Relaxed structures: In0.125Ga0.875As0.4375Sb0.5625/In0.25Al0.75As on In0.25Al0.75As(001)

Each layer is strained to the substrate's lattice, and an alloy is one quasirandom cell.

Bulk In0.125Ga0.875As0.4375Sb0.5625, strained in its (001) plane (7 As, 14 Ga, 2 In and 9 Sb atoms), relaxed in r2SCAN+rVV10:
32
Lattice="8.1614 0 0 0 8.1614 0 0 0 12.2616" pbc="T T T"
Ga 4.097 3.953 0.624
Ga 8.119 4.07 0.72
Ga 4.031 0.115 0.77
In 0.088 0.01 0.906
Sb 2.056 3.97 2.234
Sb 6.077 4.043 2.349
Sb 6.008 0.02 2.448
As 2.192 0.142 2.365
In 2.159 6.197 3.84
Ga 2.067 1.986 3.95
Ga 6.115 2.037 4.045
Ga 5.994 6.104 3.958
As 0.026 1.978 5.398
As 4.069 2.019 5.412
Sb 8.102 6.145 5.472
As 4.136 6.159 5.505
Ga 4.082 4.067 6.748
Ga 0.004 3.939 6.847
Ga 4.09 0.033 6.921
Ga 8.154 0.105 7.014
As 2.073 0.046 8.379
As 6.086 0.056 8.387
Sb 2.087 4.05 8.368
Sb 6.077 4.038 8.387
Ga 2.06 6.215 9.805
Ga 6.094 6.231 9.82
Ga 5.993 1.942 9.934
Ga 2.153 1.962 9.922
As 4.074 1.976 11.445
Sb 8.15 2.053 11.37
Sb 0.005 6.109 11.377
Sb 4.065 6.168 11.464

A superlattice of the two layers (17 Al, 35 As, 20 Ga, 11 In and 13 Sb atoms), relaxed in r2SCAN:
96
Lattice="8.1614 0 0 0 8.1614 0 0 0 35.6896" pbc="T T T"
In 0.041 0.018 0.825
Ga 4.076 0.053 0.824
Ga 4.135 4.037 0.816
Ga 8.086 4.065 0.77
As 2.154 0.133 2.32
Sb 2.022 3.979 2.294
Sb 6.044 0.011 2.504
Sb 6.116 4.061 2.488
In 2.122 6.226 3.861
Ga 2.061 1.96 3.954
Ga 6.12 2.022 4.107
Ga 6.019 6.127 4.052
As 0.038 1.964 5.437
As 4.055 2.009 5.439
As 4.111 6.169 5.527
Sb 8.117 6.152 5.551
Ga 4.073 4.07 6.772
Ga 0.015 3.926 6.887
Ga 4.081 0.033 6.951
Ga 8.16 0.112 7.062
As 2.072 0.052 8.411
As 6.084 0.06 8.409
Sb 2.091 4.049 8.411
Sb 6.077 4.038 8.412
Ga 2.057 6.227 9.83
Ga 6.098 6.24 9.843
Ga 5.999 1.937 9.959
Ga 2.146 1.955 9.952
Sb 8.152 2.04 11.411
Sb 0.009 6.131 11.405
As 4.071 1.955 11.452
Sb 4.064 6.191 11.475
Ga 4.086 3.953 12.832
Ga 8.128 4.082 12.987
Ga 4.032 0.122 13.072
In 0.103 0.008 13.237
Sb 2.086 3.987 14.472
Sb 6.044 4.046 14.544
As 2.213 0.152 14.703
Sb 6.003 0.032 14.755
In 2.221 6.168 16.137
Ga 2.102 2.052 16.236
Ga 5.944 6.06 16.185
Ga 6.097 2.102 16.29
As 0.017 2.135 17.596
Sb 8.078 6.023 17.621
As 4.099 2.065 17.734
As 4.178 6.107 17.847
Al 4.144 0.033 19.158
In 8.099 0.089 19.194
Al 8.132 3.968 19.206
Al 4.118 4.052 19.189
As 2.149 0.013 20.54
As 2.046 4.05 20.489
As 6.119 4.027 20.665
As 6.01 0.034 20.757
In 2.073 2.043 22.137
In 2.05 6.102 22.088
Al 6.111 6.097 22.056
Al 6.096 2.05 22.158
As 8.073 2.034 23.613
As 4.198 6.104 23.575
As 8.046 6.116 23.555
As 4.177 2.042 23.667
Al 4.121 4.102 24.98
Al 8.114 4.095 24.965
Al 4.126 8.126 24.982
Al 8.116 8.136 24.967
As 2.042 4.178 26.275
As 2.036 8.055 26.294
As 6.111 4.08 26.405
As 6.126 8.152 26.423
In 2.055 2.047 27.792
Al 6.107 2.046 27.79
Al 2.051 6.104 27.784
Al 6.109 6.107 27.791
As 8.149 6.022 29.138
As 8.047 2.13 29.24
As 4.093 6.126 29.207
As 4.195 2.027 29.304
Al 4.127 4.101 30.624
Al 8.096 4.107 30.66
Al 4.126 8.134 30.663
In 8.104 8.126 30.678
As 2.047 4.089 31.898
As 2.139 8.151 32.05
As 6.088 4.117 32.136
As 6.007 8.13 32.243
Al 6.083 2.064 33.539
In 2.063 2.094 33.555
In 2.088 6.065 33.583
Al 6.073 6.1 33.632
As 8.046 2.124 34.979
As 8.079 6.038 35.025
As 4.184 2.054 35.074
As 4.161 6.114 35.176
